Relaxed point defects in RbTeAg (P-1)

Each is one defect in a periodic cell, named by the atoms that it adds and removes. Nearby atoms may have rearranged, and its site needn't be the most stable one. Unless it was free, the lattice is the bulk crystal's, which may come from another functional.

One Te vacancy (Ag18Rb18Te17, charge +2), relaxed in r2SCAN+rVV10:
53
Lattice="6.1932 -4.5529 7.5939 6.2761 8.9503 0.0122 -3.0247 8.7356 15.1434" pbc="T T T"
Ag 1.411 0.972 1.517
Rb 2.548 5.599 2.855
Te 4.825 3.507 4.675
Rb 6.665 7.725 4.817
Rb 4.576 -0.082 5.022
Ag 2.178 3.458 5.846
Te 9.433 5.307 5.953
Rb 7.722 2.141 6.391
Ag 4.367 5.483 6.378
Rb 4.909 11.333 6.678
Ag 5.198 -2.749 7.374
Te 2.066 0.972 7.404
Ag 4.382 2.769 7.488
Ag 1.833 5.958 7.7
Te 4.132 7.788 7.688
Ag 10.398 3.538 7.849
Te 7.309 -1.222 7.886
Ag 1.844 3.236 8.809
Rb 7.459 6.573 8.827
Ag 4.047 5.235 9.317
Te 6.087 3.384 9.527
Te 3.013 12.296 9.624
Rb 4.556 0.074 10.092
Rb 1.62 8.907 10.089
Rb 5.776 9.983 10.427
Te 1.436 5.238 10.502
Te -1.244 7.815 12.204
Te 8.084 7.767 12.271
Rb 3.695 3.19 12.439
Rb 7.719 4.184 12.757
Rb 4.82 13.157 12.784
Te 6.396 0.788 13.204
Te 3.436 9.713 13.245
Ag 5.42 7.813 13.435
Rb 1.786 6.653 14.041
Ag 7.701 9.78 13.996
Te 5.242 5.354 15.027
Ag 7.602 7.089 15.115
Ag 4.248 16.148 15.12
Ag 5.135 10.335 15.258
Te 7.396 12.089 15.35
Te 2.131 14.354 15.37
Rb 4.552 1.84 16.292
Ag 5.092 7.648 16.377
Rb 1.685 10.714 16.354
Ag 7.273 9.656 16.954
Te -0.226 7.541 17.208
Rb 4.79 13.133 17.716
Rb 2.745 5.504 17.795
Te 4.63 9.533 18.163
Rb 7.049 7.665 20.099
Ag 8.69 12.517 20.604
Ag 4.737 5.343 21.411

One Te vacancy (Ag18Rb18Te17, charge +1, atomic moments summing to 0.5 μB), relaxed in r2SCAN+rVV10:
53
Lattice="6.1932 -4.5529 7.5939 6.2761 8.9503 0.0122 -3.0247 8.7356 15.1434" pbc="T T T"
Ag 1.022 0.898 1.537
Rb 2.607 5.589 2.764
Te 4.868 3.519 4.669
Rb 6.723 7.771 4.774
Rb 4.699 -0.102 5.054
Te 9.523 5.435 5.667
Ag 2.216 3.464 5.838
Ag 4.389 5.507 6.356
Rb 7.933 2.355 6.466
Rb 4.917 11.336 6.655
Te 2.098 0.978 7.397
Ag 5.039 -2.829 7.518
Ag 4.434 2.781 7.467
Ag 1.851 5.952 7.703
Te 4.172 7.785 7.72
Te 7.263 -1.176 7.782
Ag 11.241 3.618 8.722
Rb 7.617 6.456 8.7
Ag 1.901 3.23 8.814
Ag 4.075 5.272 9.316
Te 6.047 3.372 9.586
Te 2.983 12.284 9.608
Rb 4.595 -0.023 10.065
Rb 1.57 8.883 10.098
Rb 5.788 9.951 10.387
Te 1.426 5.232 10.492
Te -1.351 7.81 12.211
Te 8.054 7.75 12.255
Rb 3.678 3.155 12.432
Rb 4.781 13.143 12.733
Rb 7.747 4.19 12.764
Te 6.434 0.801 13.183
Te 3.418 9.718 13.191
Ag 5.376 7.801 13.442
Rb 1.767 6.661 14.023
Ag 7.626 9.771 13.956
Ag 4.506 16.089 15.017
Te 5.198 5.357 15.054
Ag 7.545 7.094 15.118
Te 2.115 14.407 15.128
Ag 5.062 10.328 15.26
Te 7.367 12.081 15.296
Rb 4.531 1.838 16.297
Rb 1.55 10.77 16.293
Ag 5.011 7.641 16.416
Ag 7.238 9.643 16.923
Te -0.174 7.693 17.155
Rb 4.728 13.245 17.614
Rb 2.601 5.381 17.89
Te 4.61 9.631 18.115
Rb 6.914 7.612 20.039
Ag 8.493 12.257 20.965
Ag 4.552 5.343 21.4

One Rb vacancy (Ag18Rb17Te18, charge -1), relaxed in r2SCAN+rVV10:
53
Lattice="6.1932 -4.5529 7.5939 6.2761 8.9503 0.0122 -3.0247 8.7356 15.1434" pbc="T T T"
Ag 4.973 7.794 1.258
Ag 0.943 0.88 1.677
Te 4.898 3.53 4.715
Rb 6.791 7.705 4.808
Rb 4.693 -0.139 5.105
Te 9.546 5.369 5.589
Ag 2.24 3.57 5.771
Ag 4.398 5.53 6.378
Rb 4.904 11.241 6.439
Rb 7.998 2.315 6.73
Te 2.09 0.997 7.415
Ag 4.415 2.79 7.462
Ag 4.922 -2.969 7.646
Te 7.255 -1.206 7.67
Ag 1.863 6.035 7.71
Te 4.19 7.806 7.757
Rb 7.666 6.462 8.712
Ag 1.888 3.299 8.76
Ag 4.049 5.334 9.345
Te 5.977 3.424 9.597
Te 2.973 12.278 9.553
Rb 4.854 -0.009 10.082
Rb 1.567 8.902 10.053
Rb 5.8 9.999 10.319
Te 1.407 5.245 10.522
Te 10.81 5.335 10.472
Te -1.314 7.816 12.18
Te 8.023 7.848 12.235
Rb 3.67 3.146 12.419
Rb 7.997 3.985 12.514
Rb 4.835 13.144 12.671
Te 3.402 9.775 13.177
Te 6.382 0.825 13.289
Ag 5.361 7.856 13.408
Ag 7.542 9.841 13.941
Rb 1.786 6.721 14.026
Te 5.257 5.351 14.959
Ag 7.582 7.099 15.017
Te 2.26 14.299 14.951
Ag 4.522 16.075 15.042
Ag 4.991 10.358 15.298
Te 7.35 12.125 15.327
Rb 4.503 1.851 16.306
Ag 5.045 7.619 16.375
Rb 1.386 10.974 16.419
Ag 7.215 9.636 16.901
Te -0.09 7.746 17.096
Rb 4.718 13.276 17.653
Rb 2.633 5.417 17.9
Te 4.568 9.616 18.084
Rb 6.84 7.541 20.012
Ag 8.496 12.207 20.996
Ag 4.415 5.269 21.431

One Ag vacancy (Ag17Rb18Te18, charge -1), relaxed in r2SCAN+rVV10:
53
Lattice="6.1932 -4.5529 7.5939 6.2761 8.9503 0.0122 -3.0247 8.7356 15.1434" pbc="T T T"
Ag 4.926 7.845 1.199
Ag 0.873 0.861 1.791
Rb 2.489 5.65 2.712
Te 4.817 3.712 4.57
Rb 6.47 7.353 4.857
Rb 4.556 0.027 5.171
Te 9.573 5.4 5.606
Ag 2.289 3.261 5.77
Rb 7.882 2.331 6.448
Rb 4.901 11.19 6.439
Ag 2.45 5.885 7.039
Ag 4.709 3.822 7.246
Te 1.938 0.975 7.4
Ag 4.898 -2.93 7.7
Te 7.226 -1.183 7.763
Te 4.269 7.733 7.77
Ag 2.067 3.338 8.688
Rb 7.618 6.464 8.706
Ag 3.943 5.49 9.474
Te 5.931 3.454 9.621
Te 2.974 12.275 9.607
Rb 4.544 0.066 9.957
Rb 1.651 8.744 10.035
Rb 5.819 10.073 10.334
Te 10.701 5.284 10.512
Te 1.409 5.081 10.616
Te -1.306 7.839 12.248
Te 8.02 7.9 12.266
Rb 3.71 3.075 12.497
Rb 7.82 4.244 12.677
Rb 4.806 13.133 12.754
Te 6.477 0.707 13.152
Te 3.414 9.747 13.227
Ag 5.381 7.838 13.444
Ag 7.564 9.858 14.001
Rb 1.785 6.661 14.058
Te 5.251 5.337 15.028
Te 2.139 14.283 14.982
Ag 7.605 7.121 15.061
Ag 4.477 16.047 15.071
Ag 5.033 10.328 15.337
Te 7.402 12.111 15.425
Rb 4.719 1.751 16.284
Ag 5.108 7.6 16.426
Rb 1.45 10.762 16.358
Ag 7.25 9.656 16.976
Te -0.21 7.675 17.184
Rb 4.734 13.222 17.633
Rb 2.669 5.468 17.96
Te 4.561 9.56 18.125
Rb 6.815 7.436 20.017
Ag 8.495 12.216 20.993
Ag 4.418 5.259 21.56

One interstitial Te atom (Ag18Rb18Te19, charge -2), loosely relaxed in r2SCAN+rVV10:
55
Lattice="6.1932 -4.5529 7.5939 6.2761 8.9503 0.0122 -3.0247 8.7356 15.1434" pbc="T T T"
Ag 5.104 7.95 1.288
Ag 1.008 0.953 1.913
Rb 2.72 5.686 2.809
Te 4.963 3.49 4.68
Rb 6.797 7.558 4.774
Rb 4.787 -0.125 5.187
Ag 2.264 3.46 5.807
Te 9.605 5.618 5.906
Rb 8.249 2.301 6.318
Ag 4.419 5.46 6.39
Rb 4.965 11.236 6.403
Te 2.102 0.985 7.391
Ag 4.481 2.735 7.441
Ag 1.846 5.99 7.703
Te 4.219 7.746 7.747
Ag 5.026 -2.824 7.887
Te 7.286 -0.989 7.932
Ag 1.911 3.265 8.761
Rb 7.636 6.443 8.751
Ag 4.065 5.271 9.338
Te 3.001 12.046 9.265
Te 6.05 3.369 9.567
Rb 1.561 8.872 9.968
Rb 4.592 0.022 10.091
Rb 5.801 10.107 10.37
Te 1.368 5.238 10.467
Te 10.8 5.323 10.645
Te 7.989 7.802 12.114
Rb 3.62 3.07 12.348
Te -0.923 8.161 12.477
Rb 4.525 13.385 12.544
Rb 7.907 4.165 12.657
Te 3.379 9.723 13.052
Te 6.472 0.81 13.172
Ag 5.32 7.789 13.257
Ag 7.5 9.742 13.864
Rb 1.839 6.68 14.151
Te 5.234 5.188 14.844
Ag 7.504 7.01 14.861
Te 7.186 12.159 14.893
Ag -1.676 7.19 15.141
Ag 4.995 10.298 15.169
Te 2.428 14.267 15.428
Ag 5.002 7.491 16.154
Rb 1.472 10.807 16.165
Rb 4.317 1.875 16.403
Ag 7.122 9.452 16.779
Te -0.064 7.77 17.263
Te 4.258 9.338 17.846
Rb 5.117 13.028 17.781
Rb 2.683 5.326 17.987
Te 7.917 10.929 18.956
Rb 6.846 7.598 19.901
Ag 8.679 12.441 21.122
Ag 4.523 5.453 21.76

One interstitial Te atom (Ag18Rb18Te19, charge -1, atomic moments summing to 0.6 μB), loosely relaxed in r2SCAN+rVV10:
55
Lattice="6.1932 -4.5529 7.5939 6.2761 8.9503 0.0122 -3.0247 8.7356 15.1434" pbc="T T T"
Ag 5.099 7.926 1.365
Ag 1.032 0.946 1.874
Rb 2.687 5.646 2.817
Te 4.966 3.511 4.68
Rb 6.822 7.649 4.82
Rb 4.838 -0.115 5.159
Ag 2.266 3.467 5.819
Te 9.614 5.671 5.876
Rb 8.147 2.38 6.438
Ag 4.434 5.478 6.383
Rb 4.967 11.232 6.41
Te 2.127 0.99 7.393
Ag 4.473 2.754 7.457
Ag 1.864 5.982 7.697
Te 7.357 -1.063 7.848
Te 4.206 7.75 7.754
Ag 5.031 -2.83 7.885
Ag 1.904 3.257 8.773
Rb 7.641 6.459 8.753
Ag 4.072 5.27 9.335
Te 3 12.016 9.29
Te 6.069 3.381 9.567
Rb 1.504 8.857 9.999
Rb 4.631 0.022 10.067
Rb 5.787 10.031 10.339
Te 1.371 5.23 10.471
Te 10.834 5.354 10.643
Te 7.971 7.771 12.121
Rb 3.655 3.098 12.342
Te -1.197 7.961 12.377
Rb 4.542 13.251 12.55
Rb 7.89 4.167 12.68
Te 3.331 9.703 13.105
Te 6.465 0.805 13.182
Ag 5.303 7.791 13.284
Ag 7.514 9.758 13.799
Rb 1.77 6.651 14.039
Te 5.173 5.252 14.906
Ag 7.501 7.013 14.866
Te 7.214 12.132 14.928
Ag 5.014 10.327 15.15
Ag 4.576 16.1 15.16
Te 2.382 14.287 15.382
Ag 5.007 7.57 16.212
Rb 4.392 1.804 16.306
Rb 1.548 10.816 16.267
Ag 7.248 9.486 16.691
Te -0.021 7.773 17.199
Rb 5.063 13.171 17.762
Rb 2.633 5.339 17.924
Te 4.514 9.521 17.923
Te 7.913 10.942 18.953
Rb 6.89 7.593 19.98
Ag 8.536 12.393 21.22
Ag 4.504 5.358 21.684

One interstitial Rb atom (Ag18Rb19Te18, charge +1), loosely relaxed in r2SCAN+rVV10:
55
Lattice="6.1932 -4.5529 7.5939 6.2761 8.9503 0.0122 -3.0247 8.7356 15.1434" pbc="T T T"
Ag 4.893 7.82 1.013
Ag 0.737 0.814 1.939
Rb 2.626 5.526 2.776
Te 4.902 3.413 4.716
Rb 6.784 7.661 4.842
Rb 4.703 -0.211 5.099
Te 9.549 5.375 5.656
Ag 2.235 3.379 5.839
Ag 4.445 5.397 6.393
Rb 4.945 11.17 6.444
Rb 7.869 2.249 6.618
Te 2.099 0.897 7.432
Ag 4.392 2.681 7.528
Te 7.274 -1.354 7.745
Ag 1.901 5.895 7.667
Te 4.21 7.692 7.717
Ag 4.811 -2.81 7.875
Ag 1.847 3.183 8.795
Rb 7.576 6.396 8.757
Ag 4.066 5.212 9.342
Te 6.016 3.302 9.615
Te 3.031 12.185 9.623
Rb 1.683 8.796 10.005
Rb 4.657 -0.097 10.111
Rb 5.78 9.858 10.311
Te 10.618 5.113 10.518
Te 1.434 5.175 10.495
Te -1.168 7.962 12.183
Te 8.043 7.809 12.262
Rb 3.702 3.08 12.422
Rb 7.825 4.126 12.702
Rb 4.944 12.995 12.71
Te 6.473 0.733 13.177
Te 3.439 9.695 13.217
Ag 5.398 7.777 13.422
Rb 1.835 6.592 13.922
Ag 7.531 9.853 13.863
Ag -0.91 9.417 14.641
Ag 4.277 15.802 14.84
Te 5.283 5.291 15
Ag 7.654 7.041 15.021
Te 2.115 14.116 15.003
Ag 5.025 10.329 15.304
Te 7.395 12.049 15.42
Rb 4.611 1.746 16.216
Ag 5.08 7.589 16.345
Rb 1.606 10.771 16.455
Ag 7.266 9.424 16.684
Te -0.228 7.695 16.903
Rb 4.659 13.289 17.618
Rb 2.643 5.601 17.667
Te 4.663 9.536 18.127
Rb 7.924 10.903 19.373
Rb 6.655 7.094 19.922
Ag 2.865 4.561 20.909

One interstitial Ag atom (Ag19Rb18Te18, charge +1), loosely relaxed in r2SCAN+rVV10:
55
Lattice="6.1932 -4.5529 7.5939 6.2761 8.9503 0.0122 -3.0247 8.7356 15.1434" pbc="T T T"
Ag 4.978 7.788 1.187
Ag 0.893 0.893 1.755
Rb 2.555 5.566 2.775
Te 4.8 3.45 4.661
Rb 6.795 7.627 4.805
Rb 4.711 -0.16 5.113
Te 9.566 5.377 5.614
Ag 2.166 3.43 5.886
Rb 4.868 10.938 6.239
Ag 4.344 5.441 6.344
Rb 7.97 2.318 6.468
Te 2.058 0.923 7.415
Ag 4.454 2.695 7.423
Ag 4.914 -2.96 7.688
Ag 1.83 5.976 7.717
Te 7.22 -1.153 7.793
Te 4.132 7.675 7.776
Ag -0.494 4.284 8.439
Rb 7.627 6.358 8.712
Ag 2.068 3.134 8.917
Ag 4.072 5.232 9.319
Te 3.227 12.418 9.438
Te 5.966 3.274 9.608
Rb 4.577 -0.095 10.072
Rb 1.634 8.937 10.08
Rb 5.771 9.915 10.324
Te 1.367 5.179 10.528
Te 10.689 5.187 10.48
Te 8.012 7.882 12.226
Te -1.263 7.917 12.267
Rb 3.668 3.139 12.479
Rb 7.789 4.16 12.664
Rb 4.785 13.176 12.669
Te 3.407 9.772 13.159
Te 6.263 0.693 13.352
Ag 5.389 7.896 13.403
Ag 7.539 9.922 13.886
Rb 1.788 6.724 14.052
Te 5.336 5.447 14.975
Ag 7.671 7.208 15.021
Te 2.197 14.271 14.953
Ag 4.508 16.068 15.05
Ag 5.016 10.383 15.266
Te 7.279 12.206 15.276
Rb 1.489 10.782 16.278
Ag 5.125 7.677 16.385
Rb 4.23 2.409 16.503
Ag 7.302 9.677 16.839
Te -0.155 7.748 17.129
Rb 4.708 13.289 17.637
Rb 2.642 5.598 17.993
Te 4.688 9.65 18.083
Rb 6.896 7.526 19.974
Ag 8.528 12.233 20.98
Ag 4.455 5.325 21.559

Te in place of one Rb atom (Ag18Rb17Te19, charge +1), relaxed in r2SCAN+rVV10:
54
Lattice="6.1932 -4.5529 7.5939 6.2761 8.9503 0.0122 -3.0247 8.7356 15.1434" pbc="T T T"
Ag 4.632 7.733 1.538
Ag 0.97 0.896 1.698
Te 2.654 5.876 3.071
Te 4.577 4.094 4.191
Rb 6.699 7.617 4.721
Rb 4.687 -0.213 5.047
Te 0.7 5.428 5.249
Te 9.451 5.34 5.663
Ag 2.44 3.304 5.817
Rb 4.979 11.373 6.415
Rb 7.917 2.213 6.562
Ag 4.69 5.236 6.63
Te 2.111 1.008 7.34
Te 7.252 -1.287 7.538
Ag 1.986 5.992 7.589
Ag 11.201 5.863 7.682
Te 4.305 7.706 7.755
Ag 4.299 2.623 7.855
Ag 1.664 3.282 8.693
Rb 7.788 6.566 8.776
Ag 4.069 5.32 9.428
Te 6.161 3.499 9.521
Te 3.031 12.329 9.513
Rb 4.923 -0.056 9.959
Rb 1.555 8.926 10.059
Te 1.397 5.274 10.379
Rb 5.716 9.956 10.35
Te 10.891 5.452 10.544
Te -1.459 7.637 12.218
Te 8.116 8.01 12.222
Rb 3.674 3.126 12.356
Rb 8.062 4.37 12.652
Rb 4.78 13.08 12.751
Te 3.4 9.737 13.168
Ag 5.396 7.873 13.4
Ag 7.533 9.91 13.947
Rb 1.707 6.7 14.038
Te 5.267 5.39 14.938
Ag 7.571 7.176 15.037
Te 2.055 14.321 15.171
Ag 4.314 16.06 15.213
Ag 4.999 10.343 15.291
Te 7.366 12.159 15.335
Rb 1.413 10.779 16.211
Rb 4.497 1.947 16.291
Ag 5.006 7.63 16.383
Ag 7.219 9.656 16.91
Te -0.131 7.694 17.128
Rb 4.834 13.253 17.622
Rb 2.627 5.375 17.99
Te 4.556 9.629 18.095
Rb 6.853 7.564 19.988
Ag 8.385 12.155 21.09
Ag 4.402 5.153 21.401

Te in place of one Rb atom (Ag18Rb17Te19, charge -1), relaxed in r2SCAN+rVV10:
54
Lattice="6.1932 -4.5529 7.5939 6.2761 8.9503 0.0122 -3.0247 8.7356 15.1434" pbc="T T T"
Ag 4.791 7.779 1.597
Ag 0.975 0.881 1.754
Te 2.962 5.902 3.053
Rb 6.775 7.673 4.788
Te 5.315 3.18 4.978
Te 0.919 5.139 4.99
Rb 4.695 -0.301 5.218
Te 9.529 5.25 5.682
Ag 4.146 5.613 5.677
Ag 2.569 3.032 5.793
Rb 5.078 11.442 6.42
Rb 8.059 2.283 7.23
Te 1.949 0.823 7.405
Ag 1.87 5.818 7.469
Te 7.302 -1.283 7.634
Ag 4.771 3.526 7.579
Te 4.162 7.682 7.551
Ag 11.204 5.855 7.737
Ag 2.083 3.168 8.697
Rb 7.614 6.4 8.722
Ag 3.902 5.585 9.422
Te 2.931 12.31 9.49
Rb 4.759 0.157 9.769
Rb 1.526 8.864 9.924
Te 5.753 3.673 10.035
Rb 5.718 9.944 10.141
Te 1.136 5.178 10.205
Te 10.902 5.535 10.573
Te -1.345 7.739 12.165
Te 8.126 8.094 12.203
Rb 3.28 3.195 12.426
Rb 8.123 4.277 12.53
Rb 4.755 13.143 12.702
Te 3.435 9.752 13.024
Ag 5.357 7.806 13.312
Ag 7.277 9.949 13.928
Rb 1.737 6.789 14.072
Te 5.283 5.311 14.78
Ag 7.612 7.181 14.896
Te 2.258 14.34 15.191
Ag 4.746 10.19 15.344
Ag 4.44 16.1 15.251
Te 7.209 12.192 15.386
Rb 4.341 1.963 16.215
Ag 5.108 7.461 16.343
Rb 1.282 11.138 16.71
Ag 7.118 9.632 16.849
Te -0.039 7.752 17.163
Rb 4.736 13.194 17.781
Rb 2.635 5.416 17.98
Te 4.513 9.432 18.04
Rb 6.87 7.597 20.086
Ag 8.514 12.139 21.092
Ag 4.421 5.184 21.434

Te in place of one Rb atom (Ag18Rb17Te19, charge -3), relaxed in r2SCAN+rVV10:
54
Lattice="6.1932 -4.5529 7.5939 6.2761 8.9503 0.0122 -3.0247 8.7356 15.1434" pbc="T T T"
Ag 5.025 7.727 1.379
Ag 0.939 0.884 1.548
Te 3.592 6.025 3
Rb 6.701 7.795 4.744
Rb 4.594 -0.264 5.183
Te 5.124 3.161 5.249
Te 9.433 5.332 5.537
Ag 4.069 5.725 5.714
Ag 2.324 3.469 5.944
Te 0.167 5.267 5.864
Rb 4.876 11.162 6.433
Rb 8.143 2.331 7.242
Te 7.285 -1.223 7.46
Te 2.004 0.955 7.585
Ag 11.125 5.815 7.621
Ag 1.978 6.006 7.69
Te 4.265 7.696 7.713
Ag 4.414 2.759 7.84
Rb 7.688 6.446 8.715
Ag 1.827 3.302 8.863
Ag 4.033 5.433 9.448
Te 2.914 12.272 9.496
Te 5.943 3.61 9.907
Rb 1.558 8.885 9.943
Rb 5.378 0.11 10.1
Rb 5.727 9.903 10.259
Te 10.931 5.606 10.434
Te 1.378 5.287 10.566
Te -1.298 7.846 12.035
Te 8.031 7.935 12.233
Rb 3.563 3.004 12.422
Rb 8.115 4.023 12.539
Rb 4.912 13.078 12.541
Te 3.4 9.751 13.076
Ag 5.319 7.807 13.342
Ag 7.375 9.871 13.949
Rb 1.726 6.752 14.005
Te 2.394 14.299 14.593
Te 5.193 5.328 14.896
Ag 7.522 7.096 14.961
Ag 4.475 16.118 15.015
Ag 4.818 10.333 15.318
Te 7.219 12.141 15.368
Rb 4.454 1.85 16.297
Ag 4.973 7.582 16.328
Rb 1.184 11.322 16.795
Ag 7.113 9.614 16.884
Te -0.082 7.789 17.042
Rb 4.347 13.358 17.698
Rb 2.533 5.401 17.872
Te 4.471 9.565 18.044
Rb 6.812 7.52 19.965
Ag 8.445 12.228 20.93
Ag 4.324 5.241 21.293

Te in place of one Rb atom (Ag18Rb17Te19, charge -2, atomic moments summing to 0.6 μB), relaxed in r2SCAN+rVV10:
54
Lattice="6.1932 -4.5529 7.5939 6.2761 8.9503 0.0122 -3.0247 8.7356 15.1434" pbc="T T T"
Ag 5.103 7.703 1.359
Ag 0.929 0.924 1.576
Te 4.04 5.872 3.21
Rb 6.788 7.869 4.805
Te 4.94 3.17 5.04
Rb 4.618 -0.297 5.145
Te 9.431 5.366 5.532
Ag 2.205 3.453 5.939
Ag 4.155 5.642 6.002
Rb 4.861 11.179 6.453
Rb 8.075 2.335 7.039
Te 7.213 -1.174 7.576
Te 2.02 0.955 7.594
Ag 11.101 5.846 7.63
Ag 4.38 2.836 7.718
Ag 1.88 5.987 7.741
Te 4.22 7.721 7.79
Rb 7.63 6.432 8.724
Ag 1.819 3.282 8.885
Ag 4.052 5.36 9.385
Te 2.925 12.283 9.526
Te 5.965 3.482 9.811
Rb 1.55 8.911 9.996
Rb 4.953 0.037 10.097
Rb 5.73 9.93 10.317
Te 10.833 5.454 10.416
Te 1.387 5.282 10.569
Te -1.298 7.918 12.071
Te 8.007 7.871 12.232
Rb 3.611 3.09 12.449
Rb 8.118 3.918 12.521
Rb 4.88 13.122 12.571
Te 3.382 9.779 13.129
Te 6.357 0.745 13.374
Ag 5.317 7.84 13.382
Ag 7.452 9.845 13.94
Rb 1.749 6.745 14.006
Te 2.312 14.371 14.621
Te 5.217 5.345 14.926
Ag -1.766 7.206 14.927
Ag 7.541 7.088 14.985
Ag 4.889 10.344 15.312
Te 7.272 12.13 15.325
Rb 4.464 1.859 16.306
Ag 4.998 7.603 16.356
Rb 1.28 11.237 16.568
Ag 7.143 9.631 16.893
Te -0.114 7.799 17.023
Rb 4.51 13.35 17.632
Rb 2.543 5.424 17.838
Te 4.496 9.592 18.065
Rb 6.778 7.529 19.978
Ag 8.451 12.272 20.878
Ag 4.299 5.331 21.317

Te in place of one Ag atom (Ag17Rb18Te19, charge +1), loosely relaxed in r2SCAN+rVV10:
54
Lattice="6.1932 -4.5529 7.5939 6.2761 8.9503 0.0122 -3.0247 8.7356 15.1434" pbc="T T T"
Ag 4.935 7.946 1.154
Te 1.026 0.938 1.82
Rb 2.598 5.624 2.759
Te 4.863 3.53 4.644
Rb 6.762 7.679 4.915
Rb 4.69 -0.076 5.046
Te 9.641 5.457 5.62
Ag 2.207 3.46 5.825
Rb 7.96 2.444 6.432
Ag 4.372 5.489 6.367
Rb 4.904 11.288 6.518
Te 2.102 0.985 7.391
Ag 4.425 2.766 7.456
Ag 4.879 -2.802 7.733
Te 7.212 -1.032 7.67
Ag 1.852 5.968 7.697
Te 4.17 7.771 7.739
Rb 7.568 6.49 8.701
Ag 1.889 3.246 8.795
Ag 4.069 5.273 9.323
Te 6.054 3.386 9.546
Te 3.003 12.282 9.56
Rb 4.555 0.076 10.103
Rb 1.597 8.891 10.066
Rb 5.763 9.982 10.345
Te 1.43 5.233 10.491
Te 10.677 5.327 10.572
Te 7.985 7.797 12.222
Te -1.253 7.867 12.282
Rb 3.698 3.162 12.42
Rb 7.782 4.18 12.741
Rb 4.819 13.155 12.69
Te 6.442 0.813 13.181
Te 3.411 9.747 13.205
Ag 5.365 7.83 13.422
Ag 7.605 9.807 13.934
Rb 1.842 6.622 13.958
Te 5.238 5.355 15.024
Te 2.182 14.344 15.031
Ag 4.513 16.059 15.024
Ag 7.566 7.115 15.068
Ag 5.07 10.355 15.263
Te 7.382 12.096 15.31
Rb 4.549 1.83 16.29
Rb 1.572 10.806 16.281
Ag 5.03 7.647 16.379
Ag 7.252 9.641 16.907
Te -0.041 7.584 17.123
Rb 4.752 13.204 17.637
Rb 2.746 5.304 17.884
Te 4.605 9.618 18.102
Rb 6.874 7.523 19.978
Ag 8.524 12.241 20.99
Ag 4.331 5.358 21.459

Rb in place of one Te atom (Ag18Rb19Te17, charge +1), relaxed in r2SCAN+rVV10:
54
Lattice="6.1932 -4.5529 7.5939 6.2761 8.9503 0.0122 -3.0247 8.7356 15.1434" pbc="T T T"
Ag 5.057 8.011 1.39
Ag 1.006 0.719 1.518
Rb 2.559 5.66 2.6
Rb 5.626 10.846 4.032
Te 4.862 3.611 4.546
Rb 6.78 7.29 4.583
Rb 4.723 -0.143 5.067
Te 9.638 5.434 5.628
Ag 2.2 3.507 5.681
Ag 4.192 5.628 6.177
Rb 7.98 2.348 6.408
Te 1.914 0.996 7.069
Ag 4.48 2.937 7.252
Rb 4.959 11.682 7.258
Ag 1.676 5.883 7.607
Te 4.098 7.847 7.636
Te 7.179 -1.173 7.831
Ag 11.187 5.909 7.853
Rb 7.589 6.436 8.584
Ag 2.006 3.139 8.683
Ag 3.979 5.356 9.165
Te 5.927 3.425 9.494
Rb 4.354 0.216 9.717
Te 2.813 12.295 9.827
Rb 1.558 8.815 10.114
Te 1.319 5.092 10.355
Rb 5.872 9.875 10.412
Te 8.255 7.707 12.281
Te -1.305 7.833 12.279
Rb 3.654 3.214 12.418
Rb 7.754 4.165 12.65
Rb 4.746 13.151 12.76
Te 6.372 0.804 12.971
Te 3.505 9.64 13.101
Ag 5.464 7.738 13.437
Rb 1.796 6.644 14.009
Ag 7.685 9.706 13.983
Te 5.263 5.318 15.02
Te 2.157 14.32 15.111
Ag 4.511 15.979 15.074
Ag 7.594 7.063 15.176
Ag 5.063 10.273 15.212
Te 7.378 12.059 15.23
Rb 1.506 10.764 16.207
Rb 4.417 1.905 16.412
Ag 5.023 7.602 16.399
Ag 7.173 9.692 16.945
Te -0.026 7.663 17.095
Rb 4.84 13.176 17.549
Rb 2.65 5.37 17.924
Te 4.54 9.608 18.072
Rb 6.76 7.54 20.13
Ag 8.486 12.184 21.103
Ag 4.335 5.345 21.432

Rb in place of one Te atom (Ag18Rb19Te17, charge +3), loosely relaxed in r2SCAN+rVV10:
54
Lattice="6.1932 -4.5529 7.5939 6.2761 8.9503 0.0122 -3.0247 8.7356 15.1434" pbc="T T T"
Ag 1.514 0.886 1.242
Rb 2.559 5.729 2.756
Rb -0.058 2.001 3.87
Te 4.828 3.626 4.612
Rb 4.585 -0.007 4.92
Rb 6.773 7.246 4.928
Ag 2.215 3.575 5.83
Te 9.55 5.143 5.782
Ag 4.225 5.593 6.32
Rb 7.762 2.125 6.412
Rb 4.835 11.483 7.104
Te 1.974 1 7.169
Ag 4.893 -2.557 7.393
Ag 4.448 2.905 7.386
Ag 1.728 5.95 7.708
Te 4.112 7.834 7.718
Ag 10.605 3.622 7.854
Te 7.074 -1.217 7.99
Ag 1.892 3.179 8.736
Rb 7.472 6.577 8.807
Ag 3.994 5.297 9.285
Te 6.033 3.445 9.527
Te 2.893 12.336 9.822
Rb 4.209 0.446 10.017
Rb 1.631 8.849 10.135
Te 1.365 5.128 10.453
Rb 5.827 9.99 10.528
Te -1.249 7.858 12.222
Te 8.183 7.677 12.327
Rb 3.715 3.31 12.519
Rb 7.697 4.172 12.817
Rb 4.788 13.132 12.792
Te 6.345 0.807 13.124
Te 3.465 9.632 13.217
Ag 5.46 7.738 13.464
Rb 1.772 6.605 14.046
Ag 7.78 9.702 14.036
Ag 4.299 16.072 15.031
Te 5.241 5.346 15.112
Ag 5.173 10.281 15.19
Te 2.07 14.322 15.161
Ag 7.54 7.096 15.278
Te 7.399 12.046 15.304
Rb 1.699 10.691 16.274
Rb 4.486 1.855 16.362
Ag 4.974 7.657 16.413
Ag 7.199 9.706 17.035
Te -0.299 7.483 17.225
Rb 4.727 13.078 17.537
Rb 2.655 5.392 17.841
Te 4.584 9.564 18.184
Rb 6.837 7.438 20.097
Ag 8.608 11.896 20.492
Ag 4.252 5.389 21.272
